Relaxed structures from a DFT study of an adlayer of Me-amd on Ru(10-11)

They can include metastable forms and reference structures, such as a clean host or a free molecule. Learned potentials proposed many of the starting structures, and made any amorphous part.

A slab (C32H72N16Ru96), relaxed in rev-vdW-DF2 with the first 48 atoms held:
216
Lattice="12.7002 0 0 -2.2867 12.4927 0 0 0 25" pbc="T T F"
Ru -0.196 1.928 6
Ru 6.154 1.928 6
Ru 1.54 4.01 6
Ru 7.89 4.01 6
Ru 3.275 6.092 6
Ru 9.625 6.092 6
Ru -1.339 8.174 6
Ru 5.011 8.174 6
Ru 0.396 10.256 6
Ru 6.746 10.256 6
Ru 2.132 12.338 6
Ru 8.482 12.338 6
Ru 2.401 1.528 6.343
Ru 8.751 1.528 6.343
Ru 4.136 3.61 6.343
Ru 10.486 3.61 6.343
Ru -0.478 5.692 6.343
Ru 5.872 5.692 6.343
Ru 1.257 7.774 6.343
Ru 7.607 7.774 6.343
Ru 2.993 9.856 6.343
Ru 9.343 9.856 6.343
Ru -1.622 11.938 6.343
Ru 4.728 11.938 6.343
Ru 4.419 1.61 8.058
Ru 10.769 1.61 8.058
Ru -0.196 3.692 8.058
Ru 6.154 3.692 8.058
Ru 1.54 5.774 8.058
Ru 7.89 5.774 8.058
Ru 3.275 7.856 8.058
Ru 9.625 7.856 8.058
Ru -1.339 9.939 8.058
Ru 5.011 9.939 8.058
Ru 0.396 12.021 8.058
Ru 6.746 12.021 8.058
Ru 0.665 1.21 8.401
Ru 7.015 1.21 8.401
Ru 2.401 3.292 8.401
Ru 8.751 3.292 8.401
Ru 4.136 5.374 8.401
Ru 10.486 5.374 8.401
Ru -0.478 7.456 8.401
Ru 5.872 7.456 8.401
Ru 1.257 9.539 8.401
Ru 7.607 9.539 8.401
Ru 2.993 11.621 8.401
Ru 9.343 11.621 8.401
Ru 9.015 1.298 10.127
Ru 4.404 3.402 10.125
Ru 1.512 7.548 10.141
Ru 3.241 9.625 10.148
Ru 9.615 9.654 10.13
Ru 4.983 11.714 10.12
Ru 2.641 1.319 10.152
Ru 10.749 3.381 10.168
Ru -0.228 5.461 10.17
Ru 6.152 5.493 10.156
Ru 7.863 7.564 10.155
Ru -1.356 11.737 10.177
Ru 5.285 0.901 10.477
Ru 0.616 2.963 10.53
Ru 6.984 2.998 10.469
Ru 2.374 5.086 10.476
Ru 8.735 5.103 10.484
Ru 4.139 7.122 10.521
Ru 10.504 7.158 10.512
Ru -0.467 9.232 10.533
Ru 5.825 9.2 10.491
Ru 1.216 11.325 10.506
Ru 7.598 11.334 10.471
Ru 11.639 0.891 10.551
Ru 7.288 0.942 12.119
Ru 9.008 3.047 12.052
Ru 2.702 3.061 12.069
Ru 4.484 5.131 12.145
Ru 10.777 5.099 12.142
Ru 7.893 9.312 12.062
Ru 3.29 11.373 12.093
Ru -0.189 7.171 12.201
Ru 6.208 7.231 12.218
Ru 1.546 9.264 12.165
Ru 9.651 11.392 12.176
Ru 1.028 0.987 12.268
Ru 3.618 0.613 12.432
Ru 9.832 0.586 12.44
Ru 5.28 2.694 12.408
Ru 2.41 6.788 12.401
Ru 10.456 8.953 12.415
Ru 5.878 10.932 12.417
Ru 11.547 2.592 12.541
Ru 0.694 4.694 12.493
Ru 7.088 4.736 12.485
Ru 8.802 6.86 12.468
Ru 4.088 8.863 12.456
Ru -0.425 10.976 12.517
H 2.571 3.821 13.816
H 3.843 11.168 13.828
H 11.392 4.934 13.894
H 7.71 10.114 13.861
N 8.232 0.914 14.043
H 8.395 3.025 13.995
H 9.537 4.741 14.032
N 4.7 4.088 14.053
N 9.809 10.376 14.111
H 1.983 11.28 14.085
H 4.253 7.31 14.209
N -0.022 7.065 14.271
N 6.316 7.298 14.299
H -1.121 8.774 14.256
N 1.34 1.032 14.361
N 2.847 9.349 14.364
C 2.915 10.788 14.4
N 3.62 0.976 14.466
C 10.518 4.511 14.502
N 8.589 7.212 14.513
N 5.819 11.183 14.5
H 12.143 0.188 14.572
H 5.672 0.833 14.624
C 8.021 2.202 14.633
C 3.361 4.04 14.579
N 0.639 4.92 14.636
H 0.589 9.007 14.571
N 10.735 3.123 14.732
N 6.838 4.641 14.715
C 8.469 10.312 14.651
N -0.741 10.928 14.736
H 12.239 1.891 14.836
H 6.952 2.389 14.759
H 10.613 7.063 14.799
C -0.263 8.359 14.795
H 3.051 5.03 14.947
C 0.069 0.962 15.02
C 5.05 7.196 14.95
H 6.115 9.234 14.996
C 5.745 12.405 14.95
C 2.445 1.131 15.088
H 1.163 2.986 15.072
C 5.618 4.324 15.052
C 0.25 6.088 15.125
C 7.394 7.353 15.076
C 10.732 10.654 15.092
H 8.175 11.293 15.066
C 4.817 1.082 15.261
H 3.254 3.275 15.338
H 10.622 5.15 15.38
H 4.9 6.214 15.412
C 9.733 7.337 15.375
H 8.354 9.525 15.397
H 3.217 11.207 15.364
H 8.72 5.025 15.543
C 5.786 10.142 15.486
H 8.558 2.27 15.575
C 0.836 3.868 15.607
C 2.703 8.716 15.59
H 1.113 11.453 15.561
H 4.97 2.091 15.658
N 2.574 7.419 15.658
H 4.909 7.946 15.732
H 9.865 8.353 15.767
C 7.741 4.7 15.856
H -0.492 8.38 15.868
H 4.783 9.987 15.892
C 0.173 11.012 15.864
C 10.563 2.645 16.001
H 4.809 0.405 16.138
H 0.142 0.78 16.096
N 10.502 1.351 16.236
H -0.075 3.612 16.154
H 9.666 6.671 16.257
H 0.379 10.022 16.288
H 6.448 10.373 16.339
C 7.68 0.141 16.401
H 7.838 3.726 16.352
H 1.603 4.131 16.358
C 5.271 4.178 16.532
H 7.416 1.174 16.636
C 2.454 1.422 16.586
H 7.385 5.378 16.634
C -0.044 6.275 16.604
C 7.276 7.608 16.575
C 10.374 10.558 16.567
H 4.217 3.986 16.727
H -0.239 11.606 16.683
H 4.542 11.994 16.678
H 2.899 2.405 16.791
H -1.128 6.351 16.767
H 7.336 8.683 16.799
H 9.331 10.303 16.755
H 2.644 5.712 16.865
C 2.817 6.793 16.942
C 2.762 9.47 16.924
H 2.722 10.56 16.877
H 1.455 1.436 17.03
H 5.863 3.367 16.989
H 10.413 4.641 17.016
H 0.392 7.195 16.996
H 6.324 7.254 16.983
H 3.068 0.703 17.14
H 5.534 5.091 17.083
H 8.084 7.136 17.142
H -1.696 9.808 17.071
H 10.56 11.517 17.07
H 6.225 12.34 17.053
C 10.455 3.57 17.22
H 0.321 5.447 17.213
H 3.868 6.928 17.27
H 3.676 9.188 17.475
C 10.6 0.898 17.601
H 1.918 9.149 17.554
H 8.247 12.29 17.625
H 9.557 3.311 17.803
H 2.196 7.157 17.782
H 11.315 3.395 17.889
H 11.57 1.159 18.083
H 9.813 1.279 18.288

A slab (C32H72N16Ru96), relaxed in rev-vdW-DF2 with the first 48 atoms held:
216
Lattice="12.7002 0 0 -2.2867 12.4927 0 0 0 25" pbc="T T F"
Ru -0.196 1.928 6
Ru 6.154 1.928 6
Ru 1.54 4.01 6
Ru 7.89 4.01 6
Ru 3.275 6.092 6
Ru 9.625 6.092 6
Ru -1.339 8.174 6
Ru 5.011 8.174 6
Ru 0.396 10.256 6
Ru 6.746 10.256 6
Ru 2.132 12.338 6
Ru 8.482 12.338 6
Ru 2.401 1.528 6.343
Ru 8.751 1.528 6.343
Ru 4.136 3.61 6.343
Ru 10.486 3.61 6.343
Ru -0.478 5.692 6.343
Ru 5.872 5.692 6.343
Ru 1.257 7.774 6.343
Ru 7.607 7.774 6.343
Ru 2.993 9.856 6.343
Ru 9.343 9.856 6.343
Ru -1.622 11.938 6.343
Ru 4.728 11.938 6.343
Ru 4.419 1.61 8.058
Ru 10.769 1.61 8.058
Ru -0.196 3.692 8.058
Ru 6.154 3.692 8.058
Ru 1.54 5.774 8.058
Ru 7.89 5.774 8.058
Ru 3.275 7.856 8.058
Ru 9.625 7.856 8.058
Ru -1.339 9.939 8.058
Ru 5.011 9.939 8.058
Ru 0.396 12.021 8.058
Ru 6.746 12.021 8.058
Ru 0.665 1.21 8.401
Ru 7.015 1.21 8.401
Ru 2.401 3.292 8.401
Ru 8.751 3.292 8.401
Ru 4.136 5.374 8.401
Ru 10.486 5.374 8.401
Ru -0.478 7.456 8.401
Ru 5.872 7.456 8.401
Ru 1.257 9.539 8.401
Ru 7.607 9.539 8.401
Ru 2.993 11.621 8.401
Ru 9.343 11.621 8.401
Ru 9.012 1.295 10.129
Ru 4.407 3.406 10.126
Ru -0.226 5.454 10.142
Ru 1.519 7.545 10.128
Ru 9.611 9.651 10.131
Ru 4.98 11.701 10.146
Ru 2.648 1.321 10.156
Ru 10.75 3.373 10.168
Ru 6.144 5.498 10.165
Ru 7.856 7.57 10.156
Ru 3.253 9.624 10.165
Ru -1.353 11.746 10.166
Ru 5.287 0.904 10.489
Ru 0.619 2.952 10.523
Ru 6.987 2.999 10.473
Ru 2.391 5.087 10.476
Ru 8.729 5.097 10.483
Ru 4.148 7.139 10.548
Ru 10.496 7.143 10.49
Ru -0.51 9.248 10.475
Ru 5.827 9.204 10.524
Ru 1.234 11.348 10.484
Ru 7.595 11.328 10.483
Ru 11.639 0.886 10.552
Ru 7.288 0.936 12.129
Ru 9.013 3.042 12.051
Ru 2.703 3.068 12.066
Ru 10.791 5.09 12.134
Ru -0.203 7.184 12.13
Ru 1.515 9.294 12.055
Ru 7.905 9.307 12.078
Ru 3.29 11.347 12.133
Ru 4.464 5.152 12.163
Ru 9.67 11.39 12.174
Ru 1.035 0.991 12.274
Ru 6.242 7.232 12.268
Ru 3.633 0.614 12.445
Ru 9.833 0.577 12.442
Ru 5.28 2.708 12.409
Ru 0.692 4.683 12.447
Ru 2.344 6.834 12.438
Ru 8.838 6.843 12.439
Ru 10.482 8.944 12.412
Ru 7.083 4.738 12.479
Ru 4.054 8.847 12.541
Ru 5.892 10.924 12.456
Ru -0.414 10.991 12.483
Ru 11.559 2.57 12.56
H 2.576 3.886 13.829
H 7.777 10.18 13.842
H 11.432 4.873 13.91
H 3.914 11.236 13.914
H 8.384 3.03 13.952
H 0.888 9.28 13.976
H 2.067 11.034 14.039
N 8.236 0.911 14.052
N 4.695 4.114 14.065
H 9.6 4.652 14.096
N 0.76 7.16 14.052
N 9.897 10.316 14.069
N 1.352 1.045 14.367
N 6.558 7.293 14.367
H 12.018 0.6 14.455
N 3.641 1.03 14.475
C 10.592 4.398 14.523
N 8.835 7.159 14.472
C 3.043 10.797 14.516
C 8.018 2.213 14.608
C 3.357 4.085 14.601
N 0.721 4.939 14.567
H 10.889 7 14.583
C 0.529 8.455 14.623
C 8.566 10.286 14.626
N 5.916 11.182 14.583
H 5.691 0.914 14.669
H 6.952 2.407 14.737
N 10.82 2.99 14.666
N 6.842 4.646 14.719
H 4.719 6.358 14.707
H 4.687 8.086 14.687
N 3.245 9.405 14.737
N -0.661 10.882 14.692
H -0.542 8.624 14.75
H 3.078 5.077 14.998
C 0.602 6.171 14.981
C 5.285 7.238 15.02
C -1.863 10.521 15.049
C 5.795 12.417 14.989
C 0.14 0.873 15.12
C 2.463 1.166 15.088
H 1.073 3.009 15.137
C 5.612 4.384 15.059
C 7.666 7.346 15.096
H 8.33 11.258 15.095
C 10.053 7.268 15.237
H 6.237 9.24 15.175
C 4.825 1.187 15.281
H 8.429 9.464 15.321
H 3.239 3.317 15.358
H 10.715 4.979 15.439
H 3.127 11.424 15.404
H 8.557 2.322 15.545
H 1.165 11.482 15.515
H -0.141 1.799 15.607
H 4.963 2.215 15.637
C 0.793 3.943 15.608
H 8.728 5.035 15.556
H 10.22 8.281 15.609
H 1.069 8.549 15.561
C 5.98 10.187 15.631
C 0.238 11.021 15.823
H 0.235 0.116 15.902
C 10.584 2.448 15.903
C 7.742 4.718 15.865
C 3.075 8.922 16.003
N 10.466 1.149 16.09
H -0.156 3.816 16.133
H 10.063 6.605 16.124
H 5.344 7.258 16.111
H 4.805 0.552 16.189
N 3.023 7.627 16.235
H 5.036 10.074 16.167
H 0.464 10.057 16.296
C 7.686 0.189 16.422
H 7.829 3.747 16.372
H 1.545 4.214 16.37
C 0.238 6.424 16.425
H 6.747 10.456 16.378
C 5.234 4.347 16.532
C 10.525 10.281 16.523
C 2.434 1.446 16.588
H 7.382 5.406 16.632
H -0.019 7.461 16.648
C 7.664 7.621 16.599
H -0.213 11.632 16.613
H 4.467 12.144 16.639
H 7.53 1.243 16.661
H 4.178 4.156 16.72
H -0.623 5.795 16.694
H 9.513 9.925 16.709
H 2.864 2.432 16.816
H 7.735 8.697 16.814
H -1.469 9.548 16.945
H 1.419 1.435 16.997
H 10.453 4.4 17.026
H 5.468 5.312 17.001
H 2.857 10.911 17.032
H 5.822 3.584 17.068
H 1.053 6.124 17.092
H 8.515 7.143 17.096
H 6.754 7.281 17.102
H 10.649 11.199 17.117
H 6.142 12.281 17.118
H 3.04 0.727 17.155
C 10.494 3.317 17.168
C 2.949 9.84 17.229
C 10.621 0.637 17.429
H 8.246 12.03 17.41
H 3.093 6.068 17.617
C 3.141 7.169 17.597
H 9.597 3.036 17.743
H 11.356 3.1 17.821
H 2.066 9.546 17.818
H 11.623 0.86 17.86
H 3.819 9.695 17.891
H 4.112 7.445 18.07
H 9.884 1.004 18.176
H 2.356 7.534 18.295

A slab (C32H72N16Ru96), relaxed in rev-vdW-DF2 with the first 48 atoms held:
216
Lattice="12.7002 0 0 -2.2867 12.4927 0 0 0 25" pbc="T T F"
Ru -0.196 1.928 6
Ru 6.154 1.928 6
Ru 1.54 4.01 6
Ru 7.89 4.01 6
Ru 3.275 6.092 6
Ru 9.625 6.092 6
Ru -1.339 8.174 6
Ru 5.011 8.174 6
Ru 0.396 10.256 6
Ru 6.746 10.256 6
Ru 2.132 12.338 6
Ru 8.482 12.338 6
Ru 2.401 1.528 6.343
Ru 8.751 1.528 6.343
Ru 4.136 3.61 6.343
Ru 10.486 3.61 6.343
Ru -0.478 5.692 6.343
Ru 5.872 5.692 6.343
Ru 1.257 7.774 6.343
Ru 7.607 7.774 6.343
Ru 2.993 9.856 6.343
Ru 9.343 9.856 6.343
Ru -1.622 11.938 6.343
Ru 4.728 11.938 6.343
Ru 4.419 1.61 8.058
Ru 10.769 1.61 8.058
Ru -0.196 3.692 8.058
Ru 6.154 3.692 8.058
Ru 1.54 5.774 8.058
Ru 7.89 5.774 8.058
Ru 3.275 7.856 8.058
Ru 9.625 7.856 8.058
Ru -1.339 9.939 8.058
Ru 5.011 9.939 8.058
Ru 0.396 12.021 8.058
Ru 6.746 12.021 8.058
Ru 0.665 1.21 8.401
Ru 7.015 1.21 8.401
Ru 2.401 3.292 8.401
Ru 8.751 3.292 8.401
Ru 4.136 5.374 8.401
Ru 10.486 5.374 8.401
Ru -0.478 7.456 8.401
Ru 5.872 7.456 8.401
Ru 1.257 9.539 8.401
Ru 7.607 9.539 8.401
Ru 2.993 11.621 8.401
Ru 9.343 11.621 8.401
Ru 9.009 1.309 10.14
Ru 4.416 3.386 10.143
Ru 10.76 3.387 10.146
Ru 6.148 5.478 10.138
Ru 1.527 7.549 10.123
Ru 7.865 7.559 10.15
Ru 3.254 9.647 10.106
Ru 9.604 9.648 10.142
Ru 4.985 11.734 10.123
Ru 2.651 1.304 10.166
Ru -0.217 5.461 10.171
Ru -1.365 11.717 10.192
Ru 5.277 0.911 10.484
Ru 11.627 0.864 10.542
Ru 0.647 2.974 10.493
Ru 7.004 2.997 10.482
Ru 2.396 5.074 10.474
Ru 8.762 5.087 10.492
Ru 4.166 7.129 10.48
Ru 10.505 7.14 10.504
Ru 5.87 9.229 10.487
Ru -0.511 9.25 10.486
Ru 1.21 11.323 10.498
Ru 7.617 11.288 10.531
Ru 2.692 3.051 12.091
Ru 9.051 3.066 12.106
Ru 1.564 9.327 12.105
Ru 3.244 11.39 12.101
Ru 0.994 0.981 12.219
Ru 7.288 0.994 12.165
Ru 4.467 5.115 12.161
Ru 10.786 5.127 12.192
Ru -0.14 7.204 12.162
Ru 6.131 7.216 12.189
Ru 7.899 9.279 12.198
Ru 4.121 8.926 12.347
Ru 9.609 11.374 12.291
Ru 9.82 0.578 12.436
Ru 11.621 2.626 12.421
Ru 5.279 2.675 12.438
Ru 2.42 6.827 12.387
Ru 8.735 6.859 12.45
Ru 10.515 8.885 12.373
Ru 5.8 10.956 12.424
Ru 3.579 0.579 12.496
Ru 0.729 4.691 12.498
Ru 7.089 4.752 12.464
Ru -0.485 10.942 12.549
H 1.973 9.275 13.891
H 2.676 3.755 14.019
H 11.561 5.151 13.988
N 1.137 7.248 13.989
N 8.296 0.911 14.104
H 8.951 2.952 14.135
N 4.78 3.974 14.065
H 9.761 5.436 14.108
N 8.187 8.167 14.151
H 11.656 1.119 14.274
N 1.031 1.308 14.274
N 5.971 7.478 14.275
H -0.448 2.838 14.365
H 4.071 6.626 14.402
H 10.279 8.619 14.397
H 7.554 11.169 14.392
N 5.25 11.253 14.413
N 9.617 11.332 14.404
N 3.266 0.861 14.519
C 1.256 8.593 14.488
H 4.235 9.444 14.545
N 6.895 4.748 14.556
H 0.267 9.03 14.577
C -0.263 1.77 14.702
C 3.508 3.881 14.745
N 0.899 5.083 14.677
N -0.809 10.94 14.675
C 8.588 2.148 14.816
C 10.692 5.241 14.752
C 7.031 7.94 14.895
C 5.525 12.425 14.94
H 5.187 1.533 15.034
C 5.789 4.205 14.984
C 0.89 6.342 14.997
C 9.356 8.418 14.995
H 2.697 12.287 15.041
C 2.091 1.182 15.082
C 4.822 7.054 15.08
H 1.234 10.795 15.101
C 8.34 11.491 15.082
H 8.437 5.976 15.186
C 4.552 10.266 15.21
C -2.015 11.187 15.195
C 4.477 0.734 15.308
H 7.688 2.539 15.31
H 3.301 4.814 15.29
H 10.918 6.2 15.253
H 10.446 0.044 15.388
H 3.479 3.047 15.443
H 1.826 8.627 15.437
H 9.406 2.035 15.548
H 1.332 3.239 15.45
N 10.627 4.073 15.492
C 7.794 5.202 15.597
H 9.598 7.537 15.61
C 0.289 10.835 15.643
H 4.337 7.848 15.668
H 9.22 9.271 15.659
H 3.639 10.67 15.674
H 12.226 1.849 15.782
C 0.967 4.183 15.82
H 5.104 6.299 15.823
H 8.434 4.39 15.965
H 5.176 9.835 16.005
H 8.254 10.885 15.998
H -0.009 4.006 16.281
H -0.16 7.658 16.309
H 0.2 9.948 16.293
H 0.353 11.691 16.309
C 7.649 0.205 16.413
H 4.31 0.746 16.398
C 5.584 3.881 16.443
H 7.24 5.624 16.446
C 0.59 6.851 16.375
C 7.033 8.222 16.38
H 6.871 0.961 16.604
C 1.983 1.426 16.584
H 4.963 2.99 16.577
H 1.673 4.567 16.575
H 7.202 9.295 16.563
C 10.483 11.291 16.699
H 8.583 0.615 16.831
C 10.548 3.993 16.831
H 6.081 7.944 16.848
H 0.947 1.577 16.9
H 2.546 2.319 16.891
H 6.541 3.698 16.946
H 1.498 7.277 16.856
H 7.839 7.686 16.9
H 5.058 4.708 16.964
H 0.191 6.061 17.015
H 5.098 11.79 16.967
H 9.872 12.17 16.95
H 9.95 10.409 17.093
H 2.39 0.603 17.183
H 10.31 6.152 17.154
H -1.281 11.356 17.252
N 10.648 2.782 17.365
H 2.661 10.217 17.502
C 10.336 5.212 17.719
N 3.191 8.203 17.659
N 3.427 5.928 17.965
H 3.305 3.878 18.346
H 9.386 5.119 18.272
C 3.055 9.512 18.255
H 11.131 5.292 18.478
C 3.406 7.162 18.475
H 4.016 9.949 18.616
C 10.537 2.651 18.801
C 3.444 4.823 18.9
H 10.611 1.587 19.073
H 2.357 9.555 19.117
H 9.574 3.024 19.21
H 11.338 3.182 19.358
H 4.394 4.708 19.468
H 2.632 4.862 19.657
C 3.584 7.39 19.974
H 4.077 8.348 20.182
H 4.179 6.594 20.441
H 2.608 7.41 20.489

A slab (Ru96), relaxed in rev-vdW-DF2 with the first 48 atoms held:
96
Lattice="12.7002 0 0 -2.2867 12.4927 0 0 0 25" pbc="T T F"
Ru -0.196 1.928 6
Ru 6.154 1.928 6
Ru 1.54 4.01 6
Ru 7.89 4.01 6
Ru 3.275 6.092 6
Ru 9.625 6.092 6
Ru -1.339 8.174 6
Ru 5.011 8.174 6
Ru 0.396 10.256 6
Ru 6.746 10.256 6
Ru 2.132 12.338 6
Ru 8.482 12.338 6
Ru 2.401 1.528 6.343
Ru 8.751 1.528 6.343
Ru 4.136 3.61 6.343
Ru 10.486 3.61 6.343
Ru -0.478 5.692 6.343
Ru 5.872 5.692 6.343
Ru 1.257 7.774 6.343
Ru 7.607 7.774 6.343
Ru 2.993 9.856 6.343
Ru 9.343 9.856 6.343
Ru -1.622 11.938 6.343
Ru 4.728 11.938 6.343
Ru 4.419 1.61 8.058
Ru 10.769 1.61 8.058
Ru -0.196 3.692 8.058
Ru 6.154 3.692 8.058
Ru 1.54 5.774 8.058
Ru 7.89 5.774 8.058
Ru 3.275 7.856 8.058
Ru 9.625 7.856 8.058
Ru -1.339 9.939 8.058
Ru 5.011 9.939 8.058
Ru 0.396 12.021 8.058
Ru 6.746 12.021 8.058
Ru 0.665 1.21 8.401
Ru 7.015 1.21 8.401
Ru 2.401 3.292 8.401
Ru 8.751 3.292 8.401
Ru 4.136 5.374 8.401
Ru 10.486 5.374 8.401
Ru -0.478 7.456 8.401
Ru 5.872 7.456 8.401
Ru 1.257 9.539 8.401
Ru 7.607 9.539 8.401
Ru 2.993 11.621 8.401
Ru 9.343 11.621 8.401
Ru 2.677 1.298 10.154
Ru 9.027 1.298 10.154
Ru 4.412 3.38 10.154
Ru 10.762 3.38 10.154
Ru -0.202 5.462 10.154
Ru 6.148 5.462 10.154
Ru 1.533 7.544 10.154
Ru 7.883 7.544 10.153
Ru 3.269 9.626 10.154
Ru 9.619 9.626 10.154
Ru -1.345 11.708 10.154
Ru 5.005 11.708 10.153
Ru 5.272 0.898 10.482
Ru 11.623 0.898 10.483
Ru 0.658 2.98 10.483
Ru 7.008 2.981 10.482
Ru 2.393 5.063 10.483
Ru 8.743 5.063 10.482
Ru 4.129 7.144 10.482
Ru 10.479 7.145 10.482
Ru -0.486 9.227 10.482
Ru 5.865 9.226 10.482
Ru 1.251 11.309 10.482
Ru 7.601 11.309 10.483
Ru 0.967 0.958 12.145
Ru 7.316 0.959 12.144
Ru 2.702 3.041 12.145
Ru 9.052 3.041 12.144
Ru 4.438 5.123 12.145
Ru 10.788 5.123 12.145
Ru -0.177 7.206 12.144
Ru 6.173 7.205 12.144
Ru 1.559 9.287 12.144
Ru 7.908 9.288 12.144
Ru 3.295 11.369 12.144
Ru 9.644 11.369 12.145
Ru 3.538 0.58 12.427
Ru 9.887 0.582 12.427
Ru 5.273 2.662 12.427
Ru 11.622 2.662 12.427
Ru 0.658 4.746 12.427
Ru 7.008 4.745 12.427
Ru 2.392 6.827 12.427
Ru 8.743 6.827 12.426
Ru 4.13 8.909 12.427
Ru 10.478 8.909 12.427
Ru -0.485 10.991 12.427
Ru 5.866 10.993 12.426
